Relaxed point defects in La2ZnP4 (P21)

Each is one defect in a periodic cell, named by the atoms that it adds and removes. Nearby atoms may have rearranged, and its site needn't be the most stable one. Unless it was free, the lattice is the bulk crystal's, which may come from another functional.

One interstitial P atom (La16P33Zn8, charge -3), loosely relaxed in r2SCAN:
57
Lattice="-11.2379 0 0.1205 5.4659 0 9.9974 -5.6189 11.0862 0.0603" pbc="T T T"
P -4.524 1.252 0.09
P -1.028 1.375 0.131
P -10.302 10.083 0.147
P -10.159 0.943 0.221
P -10.153 4.488 0.16
P -15.677 9.761 0.227
La -2.895 2.849 2.139
La -8.468 2.816 2.186
La -8.606 8.431 2.223
La -14.111 8.29 2.353
La -5.694 5.562 2.494
La -5.72 0.02 2.581
La -11.423 5.616 2.571
La -5.645 11.053 2.671
P -8.608 5.719 3.125
P -5.66 2.755 3.496
P -2.842 0.083 3.579
P -2.943 5.526 3.565
P -5.742 8.29 3.603
P -11.365 8.349 3.678
P -14.094 11.077 3.678
P 0.307 3.012 3.993
P -9.164 4.291 4.658
Zn -4.251 1.443 5.078
Zn -1.638 4.273 5.106
Zn -4.311 6.889 5.077
Zn -9.935 7.029 5.079
Zn -7.154 9.641 5.08
Zn 1.603 1.183 5.169
Zn -6.924 3.652 5.229
Zn -12.811 9.705 5.201
P -5.679 0.006 6.537
P -5.767 5.449 6.465
P -0.224 5.624 6.505
P -8.514 8.276 6.537
P -5.701 11.031 6.528
P -2.914 2.789 6.568
P -2.945 8.291 6.561
P -8.379 2.49 6.919
La -0.06 2.75 7.448
La -11.3 8.302 7.649
La -8.57 5.432 7.666
La -5.792 8.232 7.692
La -8.483 11.082 7.825
La -5.673 2.725 7.9
La -2.924 5.57 7.858
La -2.841 10.943 7.994
P -1.222 1.715 9.946
P -1.233 3.942 9.963
P 1.031 4.408 9.987
P 1.08 6.625 10.007
P -1.222 7.118 10.031
P -7.074 4.447 10.118
P -7.115 6.665 10.06
P -4.72 6.67 10.095
P -1.156 9.332 10.057
P -6.955 9.685 10.071

La in place of one Zn atom (La17P32Zn7, charge +1), loosely relaxed in r2SCAN:
56
Lattice="-11.2379 0 0.1205 5.4659 0 9.9974 -5.6189 11.0862 0.0603" pbc="T T T"
P -10.191 1.08 0.121
P -4.569 1.109 0.144
P -4.604 6.65 0.129
P -4.576 4.435 0.158
P -10.166 4.478 0.154
P -10.134 6.696 0.155
P -10.18 9.958 0.195
La -8.509 2.795 2.136
La -2.96 2.784 2.361
La -14.122 8.189 2.374
La -8.552 8.277 2.488
La -5.817 11.037 2.516
La -11.381 5.55 2.685
La -5.769 5.549 2.701
La -11.336 11.055 2.688
P -14.118 10.864 3.224
P -0.177 2.767 3.434
P -2.943 5.495 3.621
P -5.881 2.737 3.724
P -8.585 5.44 3.669
P -11.344 8.293 3.739
P -5.732 8.324 3.659
P -8.549 11.08 3.676
La 1.807 1.477 4.97
Zn -1.52 4.111 5.031
Zn -4.296 1.389 5.071
Zn -9.87 6.878 5.14
Zn -4.251 6.963 5.058
Zn -12.88 9.714 5.097
Zn -7.145 9.719 5.099
Zn -7.234 4.161 5.197
P -0.092 5.53 6.446
P -0.103 0.021 6.542
P -5.846 0.05 6.46
P -2.882 2.764 6.494
P -5.704 5.58 6.507
P -8.534 8.35 6.55
P -2.923 8.379 6.514
P -8.423 2.973 7.126
La -11.352 8.312 7.532
La -5.695 8.325 7.532
La -5.626 2.826 7.592
La -0.095 2.803 7.555
La -2.892 5.574 7.67
La -8.528 11.076 7.767
La -8.468 5.667 7.931
La -2.831 11.058 8.003
P 4.397 1.712 9.946
P -1.231 1.651 9.973
P -1.236 3.898 9.989
P -1.271 7.159 9.988
P -6.85 9.427 10.041
P -1.239 9.376 10.015
P -6.842 3.938 10.102
P -6.804 7.212 10.056
P -10.341 9.93 10.147

La in place of one Zn atom (La17P32Zn7, charge -1), relaxed in r2SCAN:
56
Lattice="-11.2379 0 0.1205 5.4659 0 9.9974 -5.6189 11.0862 0.0603" pbc="T T T"
P -4.526 1.115 0.136
P -12.332 3.956 0.139
P -4.494 4.439 0.126
P -10.107 4.478 0.122
P -4.545 6.644 0.107
P -10.079 6.694 0.142
P -10.152 9.971 0.187
La -8.519 2.806 2.098
La -2.932 2.784 2.315
La -14.121 8.191 2.318
La -8.55 8.288 2.429
La -5.791 11.023 2.49
La -5.742 5.535 2.648
La -11.338 5.529 2.664
La -11.315 11.052 2.665
P -14.095 10.85 3.208
P -0.132 2.744 3.481
P -2.914 5.493 3.6
P -5.872 2.727 3.719
P -8.544 5.469 3.658
P -11.335 8.282 3.727
P -5.724 8.305 3.656
P -8.523 11.085 3.67
La 1.886 1.426 4.982
Zn -1.518 4.111 5.036
Zn -4.284 1.39 5.072
Zn -9.85 6.889 5.141
Zn -4.224 6.943 5.06
Zn -12.86 9.681 5.093
Zn -7.131 9.713 5.101
Zn -7.21 4.175 5.188
P -0.097 5.549 6.446
P -0.089 0.035 6.547
P -5.861 0.055 6.463
P -2.873 2.76 6.513
P -5.689 5.583 6.515
P -2.903 8.368 6.527
P -8.517 8.353 6.569
P -8.416 2.993 7.104
La -5.626 2.828 7.616
La -0.077 2.826 7.578
La -11.328 8.318 7.578
La -5.672 8.336 7.561
La -2.875 5.565 7.734
La -8.514 11.079 7.818
La -8.459 5.671 7.978
La -2.838 11.056 8.056
P -1.253 1.681 9.99
P 4.368 1.732 9.971
P -1.262 3.917 10.012
P -1.298 7.133 10.018
P -1.286 9.342 10.041
P -4.693 1.077 10.095
P -6.82 7.189 10.07
P -6.887 9.399 10.054
P -10.307 9.936 10.128

La in place of one Zn atom (La17P32Zn7, charge -3), loosely relaxed in r2SCAN:
56
Lattice="-11.2379 0 0.1205 5.4659 0 9.9974 -5.6189 11.0862 0.0603" pbc="T T T"
P -4.54 4.248 0.123
P -10.17 4.554 0.137
P -10.13 6.78 0.141
P -12.462 9.41 0.138
P -4.595 1.047 0.155
P -10.18 9.897 0.184
La -8.531 2.851 2.171
La -5.72 10.994 2.213
La -2.971 2.793 2.263
La -14.119 8.235 2.439
La -8.552 8.313 2.382
La -5.688 5.579 2.51
La -11.361 5.583 2.655
La -11.311 11.042 2.675
P -14.09 10.961 3.286
P -0.183 2.764 3.36
P -2.85 0.015 3.539
P -8.52 5.507 3.607
P -2.922 5.498 3.619
P -5.726 8.35 3.642
P -5.781 2.761 3.674
P -11.326 8.3 3.784
La 1.48 1.28 5.033
Zn -1.513 4.064 5.028
Zn -4.214 1.383 5.072
Zn -7.186 4.178 5.119
Zn -9.812 6.889 5.132
Zn -4.288 6.944 5.068
Zn -12.868 9.755 5.14
Zn -7.124 9.761 5.096
P -0.1 5.507 6.422
P -5.813 0.051 6.487
P -5.717 5.594 6.519
P -2.953 8.396 6.519
P -2.854 2.758 6.55
P -8.507 8.337 6.566
P -5.86 11.064 6.826
P -8.445 2.931 6.934
La -11.348 8.28 7.547
La -5.626 2.853 7.576
La -0.08 2.798 7.66
La -2.886 5.574 7.749
La -5.73 8.314 7.653
La -8.551 5.646 8.005
La -8.631 10.999 8.011
La -2.805 11.051 8.099
P 4.451 1.868 9.921
P -1.294 1.509 10.031
P -1.325 7.099 9.997
P 1.022 7.111 10.006
P -1.329 9.282 10.005
P -4.688 1.411 10.075
P -1.179 3.818 10.051
P -6.888 4.12 10.079
P -6.954 7.209 10.128
P -10.188 9.325 10.086

La in place of one P atom (La17P31Zn8, charge +2), loosely relaxed in r2SCAN:
56
Lattice="-11.2379 0 0.1205 5.4659 0 9.9974 -5.6189 11.0862 0.0603" pbc="T T T"
P -6.758 1.675 0.139
P -6.786 3.934 0.11
P -4.603 4.426 0.112
P -4.54 6.664 0.107
P -4.602 1.171 0.153
P -10.066 6.764 0.215
P -15.813 9.963 0.195
P -10.201 10.028 0.201
La -2.938 2.788 2.329
La -8.553 8.36 2.377
La -14.141 8.316 2.471
La -5.726 5.585 2.617
La -5.756 11.08 2.592
La -11.391 5.6 2.699
La -11.321 11.085 2.759
La -8.366 2.65 2.886
P -0.122 2.762 3.535
P -2.878 0.017 3.607
P -8.532 5.558 3.565
P -2.921 5.539 3.675
P -5.726 8.322 3.653
P -5.648 2.81 3.823
P -11.336 8.301 3.756
P -14.192 11.01 3.766
Zn 1.222 1.316 5.033
Zn -1.502 4.085 5.036
Zn -4.117 1.382 5.102
Zn -7.166 4.393 5.146
Zn -9.79 6.927 5.117
Zn -4.308 6.99 5.067
Zn -7.145 9.686 5.115
Zn -12.775 9.67 5.153
P -8.618 2.811 6.44
P -0.013 5.54 6.406
P -0.12 0.016 6.5
P -2.882 8.381 6.496
P -11.309 11.046 6.502
P -8.459 8.3 6.598
P -2.914 2.801 6.716
P -5.675 5.558 6.658
La -5.915 2.632 7.247
La -2.698 5.731 7.443
La -0.083 2.772 7.577
La -11.244 8.336 7.564
La -5.664 8.336 7.626
La -2.922 11.078 7.745
La -8.489 11.066 7.837
La -8.469 5.571 7.884
P 4.323 1.676 9.846
La -4.223 3.888 9.762
P -1.216 7.193 9.948
P -1.255 9.427 9.966
P -4.741 1.092 10.071
P -7.032 3.865 10.072
P -6.736 7.231 10.127
P -6.871 9.489 10.126

La in place of one P atom (La17P31Zn8, charge +4), loosely relaxed in r2SCAN:
56
Lattice="-11.2379 0 0.1205 5.4659 0 9.9974 -5.6189 11.0862 0.0603" pbc="T T T"
P -10.214 1.07 0.148
P -4.558 4.44 0.173
P -4.576 6.67 0.161
P -15.805 9.939 0.236
La -8.739 2.845 1.998
La -2.805 2.74 2.271
La -8.485 8.295 2.345
La -14.147 8.304 2.447
La -11.23 10.937 2.486
La -11.405 5.592 2.639
La -5.669 11.059 2.636
La -5.741 5.577 2.651
P -8.586 5.512 3.389
P -8.467 11.05 3.435
P -0.092 2.789 3.542
P -2.94 5.468 3.578
P -8.388 0.147 3.652
P -11.291 8.31 3.702
P -5.69 8.311 3.667
La -6.615 2.036 4.78
Zn 1.348 1.482 4.981
Zn -1.493 4.151 5.021
Zn -4.174 6.934 5.022
Zn -9.811 6.884 5.121
Zn -12.685 9.672 5.116
Zn -7.192 9.738 5.103
Zn -3.642 1.036 5.197
Zn -7.627 4.883 5.302
P -5.665 5.442 6.345
P -5.575 0.042 6.432
P -0.039 0.033 6.406
P -0.021 5.544 6.441
P -2.859 2.76 6.513
P -2.832 8.35 6.469
P -8.488 2.915 6.618
P -8.491 8.324 6.567
La -5.665 8.294 7.439
La -0.057 2.783 7.507
La -11.271 8.298 7.596
La -5.525 2.836 7.738
La -2.803 5.598 7.701
La -2.882 11.065 7.734
La -8.537 5.613 8.078
La -8.413 11.049 8.056
P 4.354 1.644 9.934
P 0.976 1.101 10.043
P -1.23 3.967 9.974
P -6.831 7.245 10.037
P -1.257 7.151 9.986
P -6.793 9.44 10.039
P -1.253 9.39 9.982
P -4.626 9.937 10.028
P -1.165 1.71 10.058
P -6.86 3.901 10.093
P -4.731 4.504 10.087
P -4.692 6.74 10.084

La in place of one P atom (La17P31Zn8, charge +6), loosely relaxed in r2SCAN:
56
Lattice="-11.2379 0 0.1205 5.4659 0 9.9974 -5.6189 11.0862 0.0603" pbc="T T T"
P -4.533 1.103 0.118
P -6.657 1.684 0.117
P -10.16 4.438 0.12
P -10.163 6.663 0.124
P -4.577 6.702 0.083
P -10.15 9.965 0.133
P -10.173 1.058 0.154
P -4.59 4.469 0.188
P -15.815 9.92 0.214
La -2.681 2.702 2.043
La -8.738 2.78 2.296
La -8.575 8.356 2.337
La -14.171 8.34 2.444
La -5.917 5.79 2.495
La -11.408 5.574 2.635
La -5.658 11.031 2.636
La -11.346 10.984 2.677
P -2.869 0.018 3.353
P -8.627 5.541 3.439
P -0.115 2.76 3.547
P -8.464 0.08 3.641
P -3.026 5.409 3.571
P -11.356 8.29 3.728
P -5.733 8.345 3.688
La -4.721 3.511 4.689
Zn 1.356 1.388 4.992
Zn -1.474 4.088 5.025
Zn -4.269 6.947 5.021
Zn -9.833 6.888 5.119
Zn -12.836 9.667 5.116
Zn -7.216 9.748 5.114
Zn -7.746 4.497 5.228
Zn -3.826 0.621 5.277
P -5.786 5.477 6.338
P -0.122 0.034 6.43
P -5.742 0.076 6.369
P -0.088 5.52 6.422
P -2.86 2.639 6.514
P -8.452 2.764 6.539
P -2.898 8.27 6.477
P -8.491 8.299 6.568
La -0.011 2.77 7.54
La -5.678 8.321 7.5
La -11.298 8.35 7.5
La -5.696 2.693 7.653
La -2.929 11.04 7.691
La -2.825 5.561 7.758
La -8.552 5.601 7.998
La -8.387 11.014 8.093
P 4.42 1.61 9.893
P -1.244 7.236 9.927
P -1.254 9.453 9.941
P -6.812 3.878 10.018
P -1.247 3.908 10.04
P -6.827 7.192 10.05
P -6.808 9.398 10.113

La in place of one P atom (La17P31Zn8, charge -2), loosely relaxed in r2SCAN:
56
Lattice="-11.2379 0 0.1205 5.4659 0 9.9974 -5.6189 11.0862 0.0603" pbc="T T T"
P -4.332 4.574 0.103
P -4.444 6.711 0.104
P -10.079 9.982 0.13
P -7.171 1.902 0.237
P -10.027 6.674 0.158
P -15.765 9.939 0.181
P -6.947 4.067 0.336
La -2.903 2.785 2.257
La -8.541 8.338 2.317
La -14.101 8.326 2.428
La -5.717 0.076 2.512
La -11.315 5.562 2.598
La -5.677 5.587 2.57
La -5.741 11.075 2.574
La -8.383 2.724 2.798
P -2.898 0.004 3.562
P -0.142 2.763 3.551
P -2.872 5.532 3.633
P -8.505 5.591 3.601
P -11.302 8.313 3.674
P -5.707 8.323 3.666
P -14.165 11.04 3.734
P -5.641 2.802 3.813
Zn 1.193 1.372 5.046
Zn -4.146 1.361 5.085
Zn -1.469 4.099 5.07
Zn -9.806 6.926 5.13
Zn -4.261 6.937 5.054
Zn -12.719 9.668 5.093
Zn -7.173 9.704 5.115
Zn -7.148 4.376 5.158
P -0.138 0.026 6.507
P -8.674 2.829 6.468
P 0.003 5.524 6.458
P -2.852 8.363 6.455
P -11.278 10.991 6.504
P -8.469 8.313 6.62
P -2.897 2.785 6.717
P -5.632 5.514 6.672
La -6.001 2.56 7.311
La -2.662 5.758 7.562
La -11.238 8.307 7.63
La -5.652 8.316 7.604
La -2.927 11.051 7.72
La -2.86 0.002 7.839
La -0.105 2.772 7.836
La -8.448 5.544 7.968
La -4.075 3.657 9.41
P 4.184 1.44 9.886
P -4.825 1.027 10.029
P 1.24 1.046 10.025
P -1.257 7.229 10.003
P -1.278 9.442 9.988
P -6.939 3.648 10.053
P -6.722 7.213 10.108
P -6.848 9.47 10.106

La in place of one P atom (La17P31Zn8, charge -4), relaxed in r2SCAN:
56
Lattice="-11.2379 0 0.1205 5.4659 0 9.9974 -5.6189 11.0862 0.0603" pbc="T T T"
P -6.949 1.012 0.103
P -1.211 1.459 0.059
P -12.341 3.749 0.132
P -10.197 4.128 0.123
P -12.444 6.988 0.14
P -4.47 6.968 0.08
P -10.165 7.227 0.146
P -6.935 7.35 0.103
P -10.099 9.476 0.123
P -6.79 9.525 0.072
P -3.793 1.378 0.157
P -12.416 9.842 0.158
P -15.72 9.907 0.178
La -5.445 2.732 1.722
La -8.72 2.741 2.217
La -14.074 8.343 2.305
La -8.493 8.325 2.438
La -11.345 5.573 2.459
La -5.634 11.046 2.546
La -2.473 2.637 2.593
La -5.779 5.847 2.597
La -11.195 10.829 2.696
P -2.957 5.446 3.522
P -8.41 0.052 3.617
P -8.555 5.486 3.582
P 0.066 2.775 3.666
P -5.626 8.371 3.737
P -8.427 11.021 3.725
P -11.35 8.215 3.767
Zn -4.291 1.449 4.994
Zn 1.452 1.361 5.082
Zn -4.17 6.898 5.09
Zn -7.359 4.246 5.209
Zn -1.497 4.26 5.154
Zn -9.885 6.813 5.177
Zn -12.822 9.656 5.182
Zn -7.117 9.686 5.167
P -5.713 0 6.462
P -0.065 0.025 6.521
P -2.879 2.792 6.521
P -5.725 5.496 6.464
P -0.09 5.523 6.579
P -8.529 8.262 6.608
P -2.905 8.295 6.57
P -8.522 2.765 6.701
La -5.684 2.702 7.648
La -5.768 8.311 7.644
La -11.321 8.321 7.71
La -0.09 2.71 7.798
La -8.537 11.076 7.805
La -3.02 5.628 7.946
La -2.889 11.017 7.897
La -8.473 5.558 8.024
P -1.431 4.356 10.006
P 0.717 4.812 9.996
P -4.584 1.081 10.087

La in place of one P atom (La17P31Zn8, charge +5, atomic moments summing to 0.3 μB), loosely relaxed in r2SCAN:
56
Lattice="-11.2379 0 0.1205 5.4659 0 9.9974 -5.6189 11.0862 0.0603" pbc="T T T"
P -10.228 1.052 0.143
P -4.569 4.441 0.188
P -4.584 6.671 0.173
P -15.798 9.925 0.233
La -8.753 2.863 2.046
La -2.806 2.751 2.282
La -8.485 8.294 2.352
La -14.147 8.299 2.457
La -11.227 10.93 2.501
La -11.408 5.594 2.649
La -5.667 11.064 2.645
La -5.736 5.567 2.664
P -8.586 5.516 3.403
P -8.465 11.048 3.432
P -0.081 2.793 3.551
P -2.935 5.482 3.583
P -8.388 0.154 3.65
P -11.291 8.315 3.707
P -5.692 8.316 3.666
La -6.623 2.019 4.785
Zn 1.355 1.486 4.989
Zn -1.489 4.158 5.016
Zn -4.181 6.941 5.02
Zn -9.811 6.885 5.122
Zn -12.691 9.678 5.115
Zn -7.19 9.724 5.097
Zn -3.635 1.025 5.193
Zn -7.619 4.873 5.31
P -5.66 5.446 6.348
P -5.571 0.045 6.428
P -0.043 0.03 6.394
P -0.023 5.545 6.437
P -2.869 2.764 6.485
P -2.836 8.355 6.462
P -8.482 2.921 6.628
P -8.493 8.322 6.569
La -5.665 8.289 7.429
La -0.063 2.783 7.488
La -11.276 8.299 7.582
La -5.527 2.846 7.734
La -2.798 5.601 7.674
La -2.886 11.068 7.724
La -8.4 11.028 8.017
La -8.546 5.616 8.085
P 4.358 1.651 9.932
P 0.967 1.111 10.038
P -1.168 1.68 10.029
P -1.221 3.913 9.982
P -6.816 7.231 10.037
P -1.244 7.192 9.982
P -6.786 9.426 10.03
P -1.235 9.422 9.981
P -4.644 9.953 10.036
P -6.863 3.901 10.092
P -4.743 4.519 10.088
P -4.686 6.726 10.096

La in place of one P atom (La17P31Zn8, charge -5, atomic moments summing to 0.5 μB), relaxed in r2SCAN:
56
Lattice="-11.2379 0 0.1205 5.4659 0 9.9974 -5.6189 11.0862 0.0603" pbc="T T T"
P -1.233 1.465 0.048
P -6.884 1.059 0.123
P -3.768 1.383 0.116
P -10.196 4.125 0.124
P -4.461 6.975 0.067
P -6.946 7.353 0.105
P -10.108 9.484 0.136
P -10.189 7.22 0.151
P -15.723 9.923 0.179
P -12.396 9.896 0.181
La -5.325 2.81 1.771
La -8.697 2.755 2.242
La -14.071 8.337 2.293
La -8.517 8.326 2.439
La -11.362 5.575 2.458
La -5.642 11.037 2.54
La -2.46 2.583 2.59
La -5.816 5.847 2.593
La -11.213 10.889 2.731
P -2.98 5.409 3.507
P -8.441 0.027 3.621
P -8.592 5.519 3.602
P 0.07 2.772 3.672
P -5.621 8.364 3.736
P -8.415 10.995 3.73
P -11.372 8.234 3.758
Zn -4.27 1.461 4.993
Zn 1.443 1.346 5.087
Zn -7.273 4.139 5.093
Zn -4.177 6.872 5.09
Zn -1.502 4.243 5.153
Zn -9.912 6.842 5.169
Zn -12.835 9.65 5.184
Zn -7.108 9.671 5.168
P -0.072 0.019 6.536
P -2.873 2.792 6.544
P -5.74 5.496 6.467
P -11.33 11.083 6.52
P -0.109 5.532 6.577
P -8.537 8.273 6.615
P -2.917 8.284 6.573
P -8.518 2.755 6.686
La -5.693 2.698 7.648
La -11.326 8.327 7.717
La -5.778 8.297 7.658
La -2.909 0.001 7.773
La -0.07 2.715 7.816
La -2.897 11.015 7.895
La -8.47 5.537 7.96
La -3.028 5.616 7.962
P -1.421 4.348 10.024
P 0.725 4.832 9.973
P -4.577 1.09 10.092
P -6.881 3.762 10.123
P -6.997 6.957 10.121
P -1.334 9.53 10.069

Zn in place of one La atom (La15P32Zn9, charge +1), loosely relaxed in r2SCAN:
56
Lattice="-11.2379 0 0.1205 5.4659 0 9.9974 -5.6189 11.0862 0.0603" pbc="T T T"
P -4.887 0.962 0.696
P -10.602 9.988 0.969
La -8.48 2.73 2.285
La -2.91 2.707 2.333
La -8.512 8.328 2.409
La -14.053 8.353 2.396
La -5.689 11.068 2.538
La -11.291 5.512 2.635
La -5.678 5.555 2.56
P -2.859 5.517 3.502
P -0.06 2.736 3.551
P -5.699 2.776 3.635
P -8.472 5.512 3.58
P -11.262 8.294 3.61
P -5.616 8.314 3.62
P -8.405 11.023 3.601
P -14.127 11.081 3.667
Zn -7.003 1.28 4.872
Zn -4.169 1.251 4.898
Zn 1.298 1.303 4.95
Zn -1.505 4.146 4.967
Zn -7.085 4.241 5.04
Zn -9.792 6.92 5.049
Zn -4.142 6.912 4.992
Zn -12.629 9.634 4.981
Zn -7.045 9.698 5.06
P -2.823 2.737 6.444
P -0.022 5.549 6.367
P -8.415 2.704 6.503
P -5.626 5.55 6.463
P -8.429 8.301 6.536
P -2.796 8.313 6.463
P -11.281 11.08 6.524
P -5.605 11.067 6.604
La -0.004 2.796 7.382
La -5.581 2.788 7.498
La -5.617 8.244 7.455
La -11.235 8.277 7.534
La -8.424 5.53 7.734
La -2.796 5.53 7.683
La -2.783 11.04 7.701
La -8.423 11.084 7.718
P -1.281 1.702 9.864
P 4.373 1.66 9.853
P -1.181 3.897 9.948
P -1.168 7.159 9.925
P -6.909 9.325 9.935
P -1.241 9.381 9.928
P -6.809 3.891 10.008
P 0.98 4.389 10.038
P 0.988 6.632 10.026
P -6.811 7.13 10.007
P -4.728 1.095 10.077
P -4.651 4.41 10.083
P -4.651 6.65 10.093
P -10.337 9.951 10.133

Zn in place of one La atom (La15P32Zn9, charge +3), loosely relaxed in r2SCAN:
56
Lattice="-11.2379 0 0.1205 5.4659 0 9.9974 -5.6189 11.0862 0.0603" pbc="T T T"
P -5.273 1.109 1.579
P -10.842 9.887 1.701
La -8.547 2.722 2.225
La -2.799 2.721 2.292
La -8.394 8.295 2.321
La -14.126 8.382 2.293
La -5.643 5.502 2.545
La -5.687 11.062 2.505
La -11.297 5.57 2.593
P -5.63 2.481 3.343
P -8.47 5.514 3.439
P -11.323 8.522 3.417
P -0.048 2.755 3.524
P -2.832 5.527 3.472
P -8.397 10.988 3.542
P -8.542 0.013 3.634
P -5.606 8.304 3.608
Zn -4.077 1.183 4.913
Zn -7.027 1.314 4.885
Zn 1.265 1.318 4.934
Zn -1.493 4.146 4.927
Zn -4.117 6.921 4.94
Zn -12.704 9.652 4.972
Zn -7.043 9.699 5.046
Zn -7.294 4.348 5.073
Zn -9.606 6.843 5.067
P -5.627 5.481 6.321
P 0.019 5.581 6.257
P -5.639 0 6.42
P -8.393 2.734 6.447
P -2.815 2.722 6.413
P -2.777 8.291 6.43
P -8.412 8.302 6.526
P -5.594 11.073 6.608
La -0.014 2.812 7.359
La -5.598 8.226 7.421
La -5.567 2.78 7.502
La -11.21 8.274 7.517
La -2.783 5.52 7.647
La -2.735 11.035 7.596
La -8.377 11.066 7.784
La -8.4 5.556 7.872
P 4.35 1.666 9.828
P -1.167 7.14 9.886
P -1.25 9.375 9.88
P -4.744 1.102 10.047
P -1.247 1.678 9.986
P -6.794 3.904 9.989
P -1.173 3.858 9.961
P 0.988 4.364 10.018
P 0.982 6.612 10.026
P -6.769 7.19 10.02
P -6.826 9.362 10.049
P -4.637 4.427 10.059
P -4.616 6.664 10.055
P -10.345 9.955 10.092

Zn in place of one La atom (La15P32Zn9, charge -1), relaxed in r2SCAN:
56
Lattice="-11.2379 0 0.1205 5.4659 0 9.9974 -5.6189 11.0862 0.0603" pbc="T T T"
P -10.132 1.082 0.11
P -10.122 4.413 0.14
P -4.54 6.628 0.066
P -10.16 9.963 0.139
La -2.894 2.762 2.264
La -14.148 8.297 2.444
La -8.534 8.341 2.352
La 0.003 0.015 2.504
La -5.756 5.423 2.526
La -5.797 0.113 2.584
La -11.307 5.507 2.582
P -2.895 5.518 3.497
P -11.304 8.312 3.637
P -5.727 8.258 3.581
P -8.471 11.069 3.567
P -5.511 2.762 3.712
P -0.16 2.763 3.676
P -8.518 5.559 3.681
P -14.124 10.963 3.705
Zn 1.464 1.276 4.92
Zn -4.119 1.337 5.047
Zn -9.819 4.075 4.979
Zn -7.024 4.076 5
Zn -1.686 4.107 5.009
Zn -4.235 6.875 5.004
Zn -7.118 9.682 5.04
Zn -9.796 7.067 5.063
Zn -12.748 9.632 5.114
P -0.009 5.512 6.367
P -8.47 2.759 6.523
P -5.664 5.532 6.496
P -2.84 8.241 6.494
P -11.28 11.052 6.53
P -5.669 11.064 6.467
P -2.854 2.744 6.6
P -8.456 8.328 6.595
La -5.637 2.737 7.485
La -0.047 2.714 7.475
La -5.633 8.311 7.499
La -11.265 8.296 7.566
La -2.854 11.029 7.672
La -8.435 5.549 7.768
La -2.851 5.496 7.753
La -8.468 11.064 7.804
P 4.429 1.63 9.861
P -1.221 7.161 9.948
P 0.964 1.097 10.002
P -1.174 1.634 9.986
P -6.799 3.866 9.991
P -1.165 3.859 9.959
P 0.973 4.401 9.986
P -6.832 7.202 10.006
P -6.841 9.433 10.034
P -1.224 9.391 9.96
P -4.7 6.643 10.09
P -10.325 9.938 10.155

Zn in place of one La atom (La15P32Zn9, charge -3), relaxed in r2SCAN:
56
Lattice="-11.2379 0 0.1205 5.4659 0 9.9974 -5.6189 11.0862 0.0603" pbc="T T T"
P -10.155 1.114 0.11
P -4.572 1.104 0.097
P -4.43 6.635 0.051
P -10.185 9.961 0.162
La -8.465 2.727 2.273
La -2.978 2.667 2.271
La -14.016 8.336 2.375
La -8.634 8.381 2.353
La -5.707 5.569 2.537
La -11.317 5.483 2.611
La -5.718 11.061 2.559
P -2.893 5.504 3.518
P -0.091 2.728 3.553
P -8.5 5.519 3.573
P -5.667 8.311 3.628
P -8.459 11.03 3.612
P -5.732 2.77 3.674
P -11.294 8.244 3.682
P -14.157 11.071 3.715
Zn -7.046 1.28 4.95
Zn -4.177 1.275 4.961
Zn 1.261 1.32 4.984
Zn -1.538 4.118 4.995
Zn -4.186 6.916 5.022
Zn -12.667 9.6 5.04
Zn -7.115 4.267 5.071
Zn -9.854 6.883 5.087
Zn -7.126 9.68 5.08
P -0.058 5.515 6.435
P -8.451 2.718 6.529
P -2.865 2.735 6.509
P -5.667 5.549 6.518
P -2.846 8.313 6.509
P -8.482 8.29 6.582
P -11.314 11.08 6.575
P -5.706 11.079 6.565
La -0.038 2.773 7.512
La -5.646 8.289 7.548
La -5.628 2.795 7.582
La -11.282 8.271 7.596
La -8.457 5.532 7.829
La -2.829 5.53 7.764
La -2.925 11.042 7.845
La -8.451 11.083 7.831
P 4.349 1.686 9.921
P -1.247 1.722 9.962
P -1.266 3.952 9.999
P 1.032 4.418 10.039
P -6.843 7.099 10.035
P -1.232 7.134 10.006
P -6.856 9.333 10.016
P -1.251 9.358 9.994
P -6.915 3.901 10.097
P -4.57 4.378 10.083
P -4.601 6.593 10.103
P -10.304 9.974 10.162

Zn in place of one P atom (La16P31Zn9, charge +1), loosely relaxed in r2SCAN:
56
Lattice="-11.2379 0 0.1205 5.4659 0 9.9974 -5.6189 11.0862 0.0603" pbc="T T T"
P -4.631 4.379 0.124
P -4.519 6.615 0.127
P -10.163 1.116 0.179
P -4.57 1.174 0.15
P -12.444 3.797 0.185
P -9.997 6.925 0.237
P -12.174 7.314 0.184
P -15.765 9.964 0.24
P -10.16 10.023 0.194
La -2.906 2.76 2.362
La -8.467 2.668 2.51
La -14.109 8.293 2.482
La -8.469 8.318 2.469
La -11.308 5.532 2.627
La -5.719 5.534 2.638
La -5.715 11.062 2.644
La -11.327 11.074 2.729
P -0.05 2.747 3.579
P -2.886 5.507 3.616
P -5.698 2.768 3.746
P -8.502 5.482 3.668
P -11.307 8.269 3.734
P -5.672 8.275 3.733
P -14.138 11.03 3.744
P -8.501 11.053 3.665
Zn 1.373 1.351 5.026
Zn -1.484 4.095 5.02
Zn -4.176 1.351 5.073
Zn -9.82 6.896 5.134
Zn -4.166 6.938 5.095
Zn -7.134 9.676 5.135
Zn -7.178 4.112 5.155
Zn -12.753 9.639 5.165
P -0.041 5.515 6.439
P -2.866 2.758 6.547
P -11.294 11.03 6.535
P -5.68 11.073 6.522
P -8.513 2.735 6.615
P -8.46 8.277 6.617
P -2.836 8.299 6.558
P -5.651 5.488 6.669
La -5.701 2.598 7.484
La -0.066 2.722 7.524
La -11.246 8.309 7.617
La -5.635 8.351 7.587
La -2.7 5.568 7.675
La -8.589 5.487 7.832
La -8.472 11.083 7.826
La -2.87 11.051 7.773
Zn -5.612 5.294 9.031
P 4.38 1.626 9.892
P -1.257 1.662 10.047
P -1.351 3.899 10.039
P -1.184 7.176 10.011
P -1.209 9.407 10.026
P -6.844 9.547 10.078
